Relaxed structures from a DFT study of these cases:
- tetrakis(ethylmethylamido)hafnium adsorbed on a full inhibitor layer of acetylacetone (enol) (bound by Hacac → C5H7O2* + ½ H2; 2.7 per nm²) on bare Cu(111)
- the reaction [C5H7O2]* + Hf(NEtMe)4 → NEtMe* + [C5H7O2]Hf(NEtMe)3* (Hf(NEtMe)4 = tetrakis(ethylmethylamido)hafnium) at a full inhibitor layer of acetylacetone (enol) (bound by Hacac → C5H7O2* + ½ H2; 2.7 per nm²) on bare Cu(111)
- the reaction Hf(NEtMe)4 → Hf(NEtMe)3* + NEtMe* (Hf(NEtMe)4 = tetrakis(ethylmethylamido)hafnium) at a full inhibitor layer of acetylacetone (enol) (bound by Hacac → C5H7O2* + ½ H2; 2.7 per nm²) on bare Cu(111)
- the reaction Hf(NEtMe)4 → C12H31HfN4* + H* (by C-H scission; Hf(NEtMe)4 = tetrakis(ethylmethylamido)hafnium) at a full inhibitor layer of acetylacetone (enol) (bound by Hacac → C5H7O2* + ½ H2; 2.7 per nm²) on bare Cu(111)
- tetrakis(ethylmethylamido)hafnium adsorbed on a full inhibitor layer of acetylacetone (enol) (bound by Hacac → C5H7O2* + ½ H2; 2.7 per nm²), less one molecule per cell, on bare Cu(111)
- the reaction [C5H7O2]* + Hf(NEtMe)4 → NEtMe* + [C5H7O2]Hf(NEtMe)3* (Hf(NEtMe)4 = tetrakis(ethylmethylamido)hafnium) at a full inhibitor layer of acetylacetone (enol) (bound by Hacac → C5H7O2* + ½ H2; 2.7 per nm²), less one molecule per cell, on bare Cu(111)
- the reaction Hf(NEtMe)4 → C12H31HfN4* + H* (by C-H scission; Hf(NEtMe)4 = tetrakis(ethylmethylamido)hafnium) at a full inhibitor layer of acetylacetone (enol) (bound by Hacac → C5H7O2* + ½ H2; 2.7 per nm²), less one molecule per cell, on bare Cu(111)
- the reaction Hf(NEtMe)4 → Hf(NEtMe)3* + NEtMe* (Hf(NEtMe)4 = tetrakis(ethylmethylamido)hafnium) at a full inhibitor layer of acetylacetone (enol) (bound by Hacac → C5H7O2* + ½ H2; 2.7 per nm²), less one molecule per cell, on bare Cu(111)

They can include metastable forms and reference structures, such as a clean host or a free molecule. Learned potentials proposed many of the starting structures, and made any amorphous part.

A slab (C32Cu108H60HfN4O8), relaxed in r2SCAN+rVV10 with the first 54 atoms held:
213
Lattice="13.0813 0 0 -6.5407 11.3288 0 0 0 30" pbc="T T F"
Cu 2.907 0 6
Cu 7.267 0 6
Cu 11.628 0 6
Cu 0.727 1.259 6
Cu 5.087 1.259 6
Cu 9.448 1.259 6
Cu -1.454 2.518 6
Cu 2.907 2.518 6
Cu 7.267 2.518 6
Cu 0.727 3.776 6
Cu 5.087 3.776 6
Cu 9.448 3.776 6
Cu -1.454 5.035 6
Cu 2.907 5.035 6
Cu 7.267 5.035 6
Cu -3.634 6.294 6
Cu 0.727 6.294 6
Cu 5.087 6.294 6
Cu -1.454 7.553 6
Cu 2.907 7.553 6
Cu 7.267 7.553 6
Cu -3.634 8.811 6
Cu 0.727 8.811 6
Cu 5.087 8.811 6
Cu -5.814 10.07 6
Cu -1.453 10.07 6
Cu 2.907 10.07 6
Cu 1.454 0 8.056
Cu 5.814 0 8.056
Cu 10.174 0 8.056
Cu -0.727 1.259 8.056
Cu 3.634 1.259 8.056
Cu 7.994 1.259 8.056
Cu 1.454 2.518 8.056
Cu 5.814 2.518 8.056
Cu 10.174 2.518 8.056
Cu -0.727 3.776 8.056
Cu 3.634 3.776 8.056
Cu 7.994 3.776 8.056
Cu -2.907 5.035 8.056
Cu 1.454 5.035 8.056
Cu 5.814 5.035 8.056
Cu -0.727 6.294 8.056
Cu 3.634 6.294 8.056
Cu 7.994 6.294 8.056
Cu -2.907 7.553 8.056
Cu 1.454 7.553 8.056
Cu 5.814 7.553 8.056
Cu -5.087 8.811 8.056
Cu -0.727 8.811 8.056
Cu 3.634 8.811 8.056
Cu -2.907 10.07 8.056
Cu 1.454 10.07 8.056
Cu 5.814 10.07 8.056
Cu 2.166 1.242 10.096
Cu 6.53 1.248 10.071
Cu 10.908 1.251 10.115
Cu -0.006 2.505 10.135
Cu 4.359 2.522 10.08
Cu 8.719 2.511 10.087
Cu 2.161 3.772 10.12
Cu 6.526 3.772 10.094
Cu 10.904 3.766 10.141
Cu -0.026 5.003 10.136
Cu 4.365 5.025 10.054
Cu 8.715 5.017 10.085
Cu -2.181 6.275 10.116
Cu 2.19 6.283 10.104
Cu 6.521 6.288 10.099
Cu 4.341 7.532 10.127
Cu -0.015 7.55 10.124
Cu 8.714 7.552 10.074
Cu -2.178 8.8 10.14
Cu 2.163 8.785 10.123
Cu 6.535 8.798 10.081
Cu -0.008 10.043 10.13
Cu -4.367 10.063 10.079
Cu 4.371 10.07 10.102
Cu -2.171 11.301 10.108
Cu 2.172 11.305 10.066
Cu 6.532 11.319 10.11
Cu 7.278 0.038 12.078
Cu 0.811 1.21 12.146
Cu 9.395 1.229 12.091
Cu 5.089 1.27 12.103
Cu 2.937 2.466 12.093
Cu 7.227 2.51 12.123
Cu 9.357 3.754 12.126
Cu 2.956 5.008 12.126
Cu 7.251 5.025 12.123
Cu 0.757 6.252 12.055
Cu 9.35 6.312 12.071
Cu 7.238 7.54 12.142
Cu -3.677 8.808 12.127
Cu 5.104 8.787 12.124
Cu 7.279 10.018 12.11
Cu 2.926 10.091 12.086
Cu -3.627 11.298 12.126
Cu 11.588 2.494 12.151
Cu 0.767 3.746 12.2
Cu 5.088 3.772 12.16
Cu -1.491 5.045 12.217
Cu 5.099 6.274 12.19
Cu 2.942 7.549 12.207
Cu -1.511 7.558 12.164
Cu 0.745 8.806 12.194
Cu -1.493 10.107 12.225
Cu 5.071 11.255 12.192
H 4.359 5.038 13.124
O -0.638 1.228 13.647
O 10.66 3.793 13.753
O -1.463 6.428 13.887
O 1.86 7.875 13.94
O -0.298 9.597 13.855
O 0.567 3.88 14.161
H 4.208 2.51 14.486
H 6.124 0.763 14.768
C -0.55 1.177 14.949
C 10.224 4.051 14.936
C 0.223 10.092 14.917
H 8.609 2.681 14.964
H 6.262 3.511 14.955
C -2.069 6.419 15.013
H 4.266 8.279 15.002
C 2.161 8.525 15
H -2.52 8.488 15.12
H 6.106 10.397 15.138
H 3.356 3.857 15.184
H 4.481 11.043 15.248
H 2.681 2.211 15.348
C 0.391 3.487 15.337
C 3.595 2.801 15.354
C 1.391 9.585 15.503
C -0.47 11.275 15.504
C 9.456 2.956 15.605
C -2.69 5.284 15.563
C 5.519 11.224 15.554
H 10.088 2.069 15.689
C -0.088 2.209 15.74
H 5.396 4.86 15.68
C 3.427 8.119 15.692
H -1.531 11.053 15.654
C -2.111 7.707 15.771
C 6.075 4.03 15.902
H 3.398 7.045 15.898
H 1.137 5.373 16.017
H -1.092 8.015 16.025
H 7.005 4.436 16.289
H 6.504 0.275 16.446
C 0.738 4.453 16.444
H 1.743 10.072 16.404
H 9.951 5.397 16.544
C 4.349 2.588 16.606
H 9.098 3.241 16.593
H 3.604 8.667 16.617
H 5.596 11.219 16.64
H -2.706 7.636 16.68
H -0.081 2.022 16.807
N 5.486 3.117 16.883
H -4.77 9.494 16.87
H -0.154 4.682 17.033
H 1.465 4.004 17.126
H 3.927 1.896 17.337
H 8.328 0.982 17.708
H 8.117 6.091 17.839
H 5.785 6.32 17.829
O 2.637 0.575 17.946
C -4.712 9.679 17.948
H 9.879 1.624 18.241
C -3.637 10.723 18.197
H -5.678 10.076 18.261
H -4.521 8.731 18.449
H 8.862 4.64 18.526
O 5.513 0.861 18.607
C 8.921 1.221 18.6
C 8.122 5.423 18.723
H 0.746 10.117 18.655
C -2.378 10.237 18.696
C 5.753 5.768 18.785
N 6.826 4.795 18.879
H 4.778 5.276 18.854
C -1.207 10.94 18.89
Hf 6.315 2.777 18.997
H -2.34 9.186 18.957
H 9.139 0.271 19.114
H 2.664 3.224 19.278
C -0.006 10.222 19.441
N 8.203 2.142 19.453
H 5.783 6.519 19.587
H -3.517 6.676 19.761
H -0.254 9.233 19.82
C 8.581 6.229 19.939
H 10.286 3.855 20.083
H 10.956 2.222 20.18
H 7.888 7.037 20.175
H 0.442 10.825 20.234
H 3.882 1.35 20.29
C 2.615 3.067 20.358
H 1.706 2.498 20.566
N 5.103 3.024 20.614
C 8.852 2.357 20.736
C 10.268 2.924 20.653
C 3.85 2.299 20.826
H 2.526 4.038 20.848
H 8.657 5.581 20.815
H 8.89 1.408 21.3
H 8.225 3.037 21.323
H 6.219 4.603 21.432
C 5.313 4.033 21.639
H 10.652 3.131 21.654
H 4.481 4.749 21.696
H 3.75 2.06 21.895
H 5.414 3.573 22.632

A slab (C20Cu108H28O8), relaxed in r2SCAN+rVV10 with the first 54 atoms held:
164
Lattice="13.0813 0 0 -6.5407 11.3288 0 0 0 25" pbc="T T F"
Cu 2.907 0 6
Cu 7.267 0 6
Cu 11.628 0 6
Cu 0.727 1.259 6
Cu 5.087 1.259 6
Cu 9.448 1.259 6
Cu -1.454 2.518 6
Cu 2.907 2.518 6
Cu 7.267 2.518 6
Cu 0.727 3.776 6
Cu 5.087 3.776 6
Cu 9.448 3.776 6
Cu -1.454 5.035 6
Cu 2.907 5.035 6
Cu 7.267 5.035 6
Cu -3.634 6.294 6
Cu 0.727 6.294 6
Cu 5.087 6.294 6
Cu -1.454 7.553 6
Cu 2.907 7.553 6
Cu 7.267 7.553 6
Cu -3.634 8.811 6
Cu 0.727 8.811 6
Cu 5.087 8.811 6
Cu -5.814 10.07 6
Cu -1.453 10.07 6
Cu 2.907 10.07 6
Cu 1.454 0 8.056
Cu 5.814 0 8.056
Cu 10.174 0 8.056
Cu -0.727 1.259 8.056
Cu 3.634 1.259 8.056
Cu 7.994 1.259 8.056
Cu 1.454 2.518 8.056
Cu 5.814 2.518 8.056
Cu 10.174 2.518 8.056
Cu -0.727 3.776 8.056
Cu 3.634 3.776 8.056
Cu 7.994 3.776 8.056
Cu -2.907 5.035 8.056
Cu 1.454 5.035 8.056
Cu 5.814 5.035 8.056
Cu -0.727 6.294 8.056
Cu 3.634 6.294 8.056
Cu 7.994 6.294 8.056
Cu -2.907 7.553 8.056
Cu 1.454 7.553 8.056
Cu 5.814 7.553 8.056
Cu -5.087 8.811 8.056
Cu -0.727 8.811 8.056
Cu 3.634 8.811 8.056
Cu -2.907 10.07 8.056
Cu 1.454 10.07 8.056
Cu 5.814 10.07 8.056
Cu 2.195 1.232 10.101
Cu 10.889 1.249 10.084
Cu 6.54 1.257 10.088
Cu 0.014 2.523 10.099
Cu 4.343 2.514 10.069
Cu 8.717 2.504 10.125
Cu 2.15 3.769 10.111
Cu 6.543 3.751 10.114
Cu 10.884 3.779 10.119
Cu 4.349 5.019 10.07
Cu 8.705 5.022 10.093
Cu -2.187 6.257 10.123
Cu 2.181 6.294 10.107
Cu 6.535 6.268 10.08
Cu -4.353 7.544 10.11
Cu -0.007 7.526 10.069
Cu 4.342 7.543 10.097
Cu -2.19 8.807 10.133
Cu 2.187 8.802 10.11
Cu 6.528 8.799 10.073
Cu -4.34 10.056 10.129
Cu -0.029 10.053 10.096
Cu 4.347 10.057 10.103
Cu -2.196 11.296 10.14
Cu 2.186 11.314 10.112
Cu 6.53 11.321 10.076
Cu -0.014 5.001 10.152
Cu 0.721 1.239 12.077
Cu 5.07 1.287 12.058
Cu 9.449 1.279 12.146
Cu -1.433 2.514 12.065
Cu 2.92 2.526 12.106
Cu 5.057 3.774 12.119
Cu 9.463 3.757 12.132
Cu 2.921 5.027 12.108
Cu 7.199 5.04 12.125
Cu 0.742 6.293 12.116
Cu 5.075 6.257 12.108
Cu 9.433 6.29 12.124
Cu -1.433 7.517 12.094
Cu 7.223 7.543 12.08
Cu 0.7 8.769 12.084
Cu 5.115 8.776 12.113
Cu 7.247 10.049 12.068
Cu 0.694 11.299 12.069
Cu 5.155 11.318 12.102
Cu 2.858 0.041 12.244
Cu 7.225 2.504 12.189
Cu -1.44 5.028 12.24
Cu 2.892 7.48 12.195
Cu -3.633 8.757 12.195
Cu -1.44 10.034 12.226
Cu 2.843 10.061 12.151
Cu 0.748 3.752 12.274
O 10.441 0.166 13.703
O 8.545 4.848 13.707
O 3.504 8.821 13.749
O 8.066 2.017 14.009
O 1.126 3.438 14.234
O -1.439 4.831 14.201
O -3.841 8.814 14.21
O -1.455 10.429 14.222
C -3.714 11.17 14.507
C -2.29 11.321 14.543
H 5.718 1.542 14.648
C -4.342 9.895 14.63
H -2.013 7.329 14.737
H 6.73 9.197 14.776
C 10.765 0.044 14.939
H 2.266 0.685 14.896
C 8.098 4.847 14.921
H 6.865 6.546 14.947
H 4.061 2.095 14.976
C -0.838 5.571 15.042
C 3.736 8.945 15.007
C 4.769 1.282 15.113
H -0.796 1.509 15.08
C 7.971 2.365 15.226
C 1.325 4.293 15.157
H 3.451 4.294 15.163
H 8.538 6.913 15.267
H 10.696 2.126 15.422
H 4.358 6.955 15.371
C -5.653 9.807 15.356
C 0.454 5.323 15.535
C 7.754 6.186 15.483
C 11.343 1.261 15.588
C -1.589 6.76 15.57
C 4.087 10.157 15.615
H -6.093 10.783 15.551
C 7.902 3.697 15.677
H 2.657 7.247 15.653
H 7.571 0.336 15.783
C 3.653 7.679 15.794
C 2.637 4.176 15.888
H 4.937 1.141 16.187
H -2.43 6.409 16.174
H -0.969 7.422 16.173
C 7.9 1.263 16.251
H 2.726 3.175 16.315
H 0.799 5.982 16.322
H 7.595 9.295 16.31
H 7.532 6.149 16.549
H 8.889 1.097 16.682
H 11.532 1.126 16.653
H 7.648 3.843 16.72
H 2.751 4.913 16.682
H 4.328 10.133 16.67
H 3.856 7.82 16.855
H 7.231 1.528 17.07

A slab (C32Cu108H60HfN4O8), relaxed in r2SCAN+rVV10 with the first 54 atoms held:
213
Lattice="13.0813 0 0 -6.5407 11.3288 0 0 0 30" pbc="T T F"
Cu 2.907 0 6
Cu 7.267 0 6
Cu 11.628 0 6
Cu 0.727 1.259 6
Cu 5.087 1.259 6
Cu 9.448 1.259 6
Cu -1.454 2.518 6
Cu 2.907 2.518 6
Cu 7.267 2.518 6
Cu 0.727 3.776 6
Cu 5.087 3.776 6
Cu 9.448 3.776 6
Cu -1.454 5.035 6
Cu 2.907 5.035 6
Cu 7.267 5.035 6
Cu -3.634 6.294 6
Cu 0.727 6.294 6
Cu 5.087 6.294 6
Cu -1.454 7.553 6
Cu 2.907 7.553 6
Cu 7.267 7.553 6
Cu -3.634 8.811 6
Cu 0.727 8.811 6
Cu 5.087 8.811 6
Cu -5.814 10.07 6
Cu -1.453 10.07 6
Cu 2.907 10.07 6
Cu 1.454 0 8.056
Cu 5.814 0 8.056
Cu 10.174 0 8.056
Cu -0.727 1.259 8.056
Cu 3.634 1.259 8.056
Cu 7.994 1.259 8.056
Cu 1.454 2.518 8.056
Cu 5.814 2.518 8.056
Cu 10.174 2.518 8.056
Cu -0.727 3.776 8.056
Cu 3.634 3.776 8.056
Cu 7.994 3.776 8.056
Cu -2.907 5.035 8.056
Cu 1.454 5.035 8.056
Cu 5.814 5.035 8.056
Cu -0.727 6.294 8.056
Cu 3.634 6.294 8.056
Cu 7.994 6.294 8.056
Cu -2.907 7.553 8.056
Cu 1.454 7.553 8.056
Cu 5.814 7.553 8.056
Cu -5.087 8.811 8.056
Cu -0.727 8.811 8.056
Cu 3.634 8.811 8.056
Cu -2.907 10.07 8.056
Cu 1.454 10.07 8.056
Cu 5.814 10.07 8.056
Cu 2.169 1.256 10.103
Cu 6.545 1.264 10.114
Cu 10.898 1.253 10.089
Cu -0.006 2.504 10.111
Cu 4.347 2.517 10.083
Cu 8.697 2.512 10.121
Cu 10.881 3.744 10.104
Cu 2.175 3.763 10.111
Cu 6.557 3.754 10.118
Cu -0.001 5.003 10.072
Cu 4.362 5.044 10.139
Cu 8.72 5.027 10.089
Cu -2.184 6.31 10.12
Cu 2.195 6.278 10.106
Cu 6.521 6.279 10.124
Cu -0.014 7.548 10.108
Cu 4.359 7.541 10.129
Cu 8.717 7.532 10.083
Cu -2.18 8.791 10.1
Cu 2.142 8.785 10.148
Cu 6.52 8.807 10.087
Cu 0.002 10.031 10.11
Cu 4.334 10.039 10.086
Cu -4.36 10.061 10.07
Cu -2.185 11.323 10.067
Cu 2.174 11.304 10.092
Cu 6.536 11.322 10.084
Cu 0.734 6.23 12.039
Cu 0.744 1.191 12.13
Cu 5.078 1.245 12.109
Cu 9.444 1.216 12.099
Cu 2.937 2.45 12.131
Cu 5.1 3.736 12.096
Cu 9.473 3.723 12.132
Cu 0.699 3.757 12.141
Cu -1.457 5.019 12.051
Cu 7.223 5.018 12.108
Cu -3.639 6.334 12.131
Cu 2.863 7.48 12.142
Cu 7.28 7.588 12.085
Cu -3.656 8.82 12.103
Cu 5.156 8.826 12.132
Cu -5.799 10.065 12.117
Cu -1.502 10.116 12.06
Cu 2.844 10.097 12.137
Cu -3.641 11.304 12.128
Cu 0.698 11.296 12.099
Cu 5.085 11.31 12.069
Cu 11.581 2.472 12.175
Cu 2.946 5.019 12.173
Cu -1.486 7.541 12.239
Cu 7.257 2.478 12.273
Cu 5.1 6.29 12.274
Cu 0.663 8.766 12.319
O 8.718 5.03 13.604
O 3.638 8.87 13.594
O -0.196 2.475 13.812
O 2.199 3.792 13.755
N -0.45 8.088 13.886
H 0.411 6.172 14.088
H -1.555 9.883 14.153
O 7.833 2.337 14.27
O 5.361 6.631 14.308
C -0.093 6.927 14.719
C -1.075 9.088 14.743
H 4.23 1.95 14.838
H 2.296 0.672 14.894
C 8.629 5.185 14.891
H 8.139 7.232 14.902
C 3.637 9.044 14.884
H 6.749 10.957 14.942
H 3.249 11.127 14.872
H 5.662 0.939 15.033
C 2.055 3.838 15.033
H -3.23 6.906 15.01
H 6.971 9.206 15.003
H 1.824 10.13 15.03
C -0.173 2.75 15.062
H -1.017 6.438 15.074
C 8.058 2.796 15.417
H 10.848 3.046 15.435
H 4.112 4.253 15.38
C 8.874 6.57 15.375
C 5.113 7.09 15.45
H -1.873 8.641 15.365
H -0.365 9.578 15.419
C 2.865 10.224 15.363
C 4.796 1.359 15.558
H 3.037 5.611 15.621
H 1.763 7.617 15.588
C 7.05 10.13 15.587
C 2.694 0.012 15.654
H 11.39 1.39 15.663
C 0.93 3.339 15.694
C 11.667 2.435 15.833
C 8.352 4.144 15.754
C 3.139 4.534 15.787
C 4.292 8.209 15.76
C 0.801 7.221 15.913
C 3.983 0.251 16.139
C -4.641 10.287 16.101
H 7.609 0.88 16.285
H 5.183 1.997 16.355
H 6.227 5.494 16.356
H 6.361 10.032 16.429
H 2.894 10.339 16.446
H 0.98 6.295 16.464
H 8.83 6.683 16.457
C 8.049 1.83 16.576
C 5.766 6.436 16.641
H 0.349 7.929 16.611
H 0.883 3.47 16.767
H 8.393 4.374 16.811
H 4.203 8.453 16.812
H 9.077 1.654 16.907
H -1.313 2.627 16.901
H 3.098 4.337 16.858
H 6.54 7.105 17.033
O -4.25 9.419 16.961
O -2.012 10.889 17.066
H 7.509 2.24 17.432
H 5.043 6.279 17.444
H -1.352 6.689 17.387
H 0.249 10.478 17.436
H -2.621 5.47 17.492
C -2.064 6.222 18.072
H 1.402 9.409 18.234
Hf -2.619 9.253 18.337
C 0.501 10.025 18.396
H 7.713 5.937 18.619
H 1.805 0.036 18.717
N -2.906 7.229 18.683
H -1.476 5.673 18.827
N -0.596 9.168 18.821
H 8.916 4.7 19.021
H 8.25 0.373 19.077
H 6.935 9.4 19.246
C 8.4 5.588 19.393
H 0.658 7.542 19.351
C 0.827 11.137 19.391
H 6.525 0.498 19.467
C -4.729 10.953 19.733
C -3.697 6.69 19.779
C -0.11 8.199 19.792
N -3.545 10.119 19.905
H 6.185 10.88 19.875
C 7.042 10.208 19.974
H -4.252 7.512 20.24
H -0.922 7.568 20.155
H 7.81 5.284 20.261
H 1.878 0.491 20.407
H 1.029 10.739 20.387
H -3.023 6.285 20.559
H 0.347 8.681 20.667
H 7.01 9.773 20.974
C -3.13 9.985 21.286
H -2.241 9.354 21.355
H -2.881 10.96 21.728
H -3.906 9.525 21.914

A slab (C32Cu108H60HfN4O8), relaxed in r2SCAN+rVV10 with the first 54 atoms held:
213
Lattice="13.0813 0 0 -6.5407 11.3288 0 0 0 30" pbc="T T F"
Cu 2.907 0 6
Cu 7.267 0 6
Cu 11.628 0 6
Cu 0.727 1.259 6
Cu 5.087 1.259 6
Cu 9.448 1.259 6
Cu -1.454 2.518 6
Cu 2.907 2.518 6
Cu 7.267 2.518 6
Cu 0.727 3.776 6
Cu 5.087 3.776 6
Cu 9.448 3.776 6
Cu -1.454 5.035 6
Cu 2.907 5.035 6
Cu 7.267 5.035 6
Cu -3.634 6.294 6
Cu 0.727 6.294 6
Cu 5.087 6.294 6
Cu -1.454 7.553 6
Cu 2.907 7.553 6
Cu 7.267 7.553 6
Cu -3.634 8.811 6
Cu 0.727 8.811 6
Cu 5.087 8.811 6
Cu -5.814 10.07 6
Cu -1.453 10.07 6
Cu 2.907 10.07 6
Cu 1.454 0 8.056
Cu 5.814 0 8.056
Cu 10.174 0 8.056
Cu -0.727 1.259 8.056
Cu 3.634 1.259 8.056
Cu 7.994 1.259 8.056
Cu 1.454 2.518 8.056
Cu 5.814 2.518 8.056
Cu 10.174 2.518 8.056
Cu -0.727 3.776 8.056
Cu 3.634 3.776 8.056
Cu 7.994 3.776 8.056
Cu -2.907 5.035 8.056
Cu 1.454 5.035 8.056
Cu 5.814 5.035 8.056
Cu -0.727 6.294 8.056
Cu 3.634 6.294 8.056
Cu 7.994 6.294 8.056
Cu -2.907 7.553 8.056
Cu 1.454 7.553 8.056
Cu 5.814 7.553 8.056
Cu -5.087 8.811 8.056
Cu -0.727 8.811 8.056
Cu 3.634 8.811 8.056
Cu -2.907 10.07 8.056
Cu 1.454 10.07 8.056
Cu 5.814 10.07 8.056
Cu 6.538 1.236 10.075
Cu 2.17 1.25 10.071
Cu 10.887 1.262 10.133
Cu -0.007 2.515 10.123
Cu 4.357 2.517 10.069
Cu 8.722 2.507 10.13
Cu 2.166 3.771 10.124
Cu 6.542 3.761 10.07
Cu 10.881 3.75 10.128
Cu -0.005 5 10.089
Cu 8.738 5.014 10.111
Cu -2.173 6.309 10.116
Cu 2.198 6.28 10.102
Cu 6.521 6.287 10.103
Cu 4.363 7.538 10.131
Cu 8.721 7.527 10.087
Cu -0.014 7.552 10.103
Cu -2.187 8.795 10.095
Cu 6.521 8.807 10.093
Cu 0.006 10.032 10.112
Cu 4.335 10.04 10.097
Cu -4.367 10.064 10.071
Cu -2.188 11.326 10.068
Cu 2.191 11.318 10.135
Cu 6.525 11.316 10.07
Cu 4.355 5.043 10.153
Cu 2.147 8.792 10.156
Cu 0.73 6.259 12.022
Cu 0.757 1.186 12.087
Cu 5.081 1.246 12.116
Cu 2.937 2.444 12.08
Cu 7.208 2.484 12.098
Cu 5.097 3.722 12.113
Cu -1.437 5.042 12.061
Cu 7.238 5 12.065
Cu 9.41 6.354 12.128
Cu 2.876 7.48 12.138
Cu 7.28 7.56 12.094
Cu -3.67 8.836 12.104
Cu 5.164 8.817 12.136
Cu -5.804 10.062 12.118
Cu -1.506 10.128 12.059
Cu -3.646 11.314 12.125
Cu 0.695 11.307 12.115
Cu 5.1 11.306 12.092
Cu 9.416 1.202 12.226
Cu 11.641 2.444 12.186
Cu 0.747 3.719 12.208
Cu 9.406 3.727 12.2
Cu 2.965 4.995 12.2
Cu -1.498 7.599 12.214
Cu 2.861 10.073 12.176
Cu 5.118 6.274 12.255
Cu 0.679 8.767 12.323
O 3.718 8.741 13.635
O 9.925 5.178 13.714
O -0.526 3.194 13.909
O 1.939 4.486 13.887
N -0.48 8.098 13.87
O 9.345 2.482 13.996
H 0.059 6.064 14.041
H -1.457 9.958 14.18
O 5.427 6.437 14.26
C -0.165 6.923 14.696
C -0.974 9.151 14.75
H 4.311 1.924 14.831
H 2.404 0.59 14.881
H 5.704 0.855 14.95
C 9.396 5.277 14.885
C 3.788 8.878 14.929
H -6.194 10.791 14.903
H 3.423 10.955 14.935
H 8.183 6.984 14.968
H -3.183 7.341 14.967
H 11.525 1.223 15.143
C -0.131 2.797 15.058
C 8.935 2.846 15.143
C 2.063 3.978 15.053
H 4.172 4.241 15.146
H 1.927 7.217 15.117
H 7.198 9.061 15.056
H 2.001 9.975 15.206
H -1.068 6.633 15.256
C 9.15 6.663 15.379
C 5.25 6.891 15.416
H -1.733 8.758 15.449
H -0.185 9.615 15.355
H 7.868 1.029 15.468
C 4.894 1.32 15.525
C 3.064 10.063 15.461
C 1.09 3.163 15.639
C 8.973 4.17 15.616
C 7.198 10.012 15.6
C 0.99 7.098 15.665
C -3.744 11.306 15.681
C -1.057 1.909 15.831
C 3.305 4.324 15.807
C 4.469 8.022 15.768
C 8.394 1.783 16.054
H 3.239 5.375 16.104
C 4.079 0.246 16.16
H 6.408 5.27 16.204
C -4.528 10.26 16.167
H 5.357 1.95 16.287
H 11.254 2.535 16.291
H 1.073 6.211 16.298
H 0.852 7.957 16.325
H 6.47 9.913 16.409
H 9.117 6.751 16.464
H 3.172 10.186 16.537
H 9.229 1.283 16.552
H -0.539 1.358 16.616
H 1.304 2.768 16.624
H 8.576 4.355 16.605
C 5.95 6.193 16.557
H 3.441 3.711 16.697
H 7.741 2.188 16.825
H 4.432 8.262 16.824
H 6.728 6.843 16.968
O -4.144 9.468 17.096
O -1.908 10.927 17.116
H -2.08 5.705 17.423
H 5.254 5.981 17.372
H 0.4 10.436 17.364
H -0.848 6.913 17.842
C -1.717 6.372 18.223
H 1.532 9.42 18.259
H 8.852 5.83 18.398
Hf -2.482 9.349 18.441
C 0.652 10.079 18.365
H 2.403 0.381 18.629
N -2.746 7.294 18.672
H 8.446 0.471 18.815
H 7.662 8.006 18.863
N -0.461 9.312 18.893
H -1.372 5.72 19.042
C 9.211 6.528 19.179
H 6.988 10.324 19.245
C 1.032 11.284 19.224
H 6.74 0.661 19.261
C 2.265 0.085 19.677
H 0.181 0.686 19.711
C 8.037 7.361 19.66
H 0.781 7.806 19.719
C -5.757 11.125 19.907
H 9.553 5.875 20.001
H 7.224 6.707 19.984
C -0.034 8.487 20.013
N -3.392 10.295 19.979
H 1.273 10.991 20.247
H 2.569 0.958 20.276
H -0.859 7.869 20.374
H 8.318 8 20.498
H 0.33 9.079 20.864
H -5.949 10.815 20.936
C -3.159 10.106 21.392
H -2.461 9.282 21.555
H -4.078 9.866 21.944
H -2.725 11.006 21.853
